Relaxed structures: Ni2In3 with Pb on 2 of 12 In sites

The cell and atoms relaxed within their starting symmetry. The learned potential PET-MAD chose the sites of any additives.

The crystal (In10Ni8Pb2), relaxed in r2SCAN:
{"group": "P-1", "cell": {"a": 6.909, "b": 6.909, "c": 8.873, "alpha": 71.31, "beta": 71.31, "gamma": 67.58}, "sites": [["In", "2i", 0.0982, 0.7499, 0.7888], ["In", "2i", 0.2469, 0.241, 0.3758], ["In", "2i", 0.254, 0.2488, 0.8762], ["In", "2i", 0.4131, 0.7367, 0.9537], ["In", "2i", 0.4155, 0.7366, 0.4709], ["Ni", "2i", 0.1547, 0.4865, 0.0893], ["Ni", "2i", 0.1555, 0.4854, 0.5901], ["Ni", "2i", 0.3452, 0.0107, 0.662], ["Ni", "2i", 0.3486, 0.0126, 0.1583], ["Pb", "2i", 0.0995, 0.76, 0.2842]]}
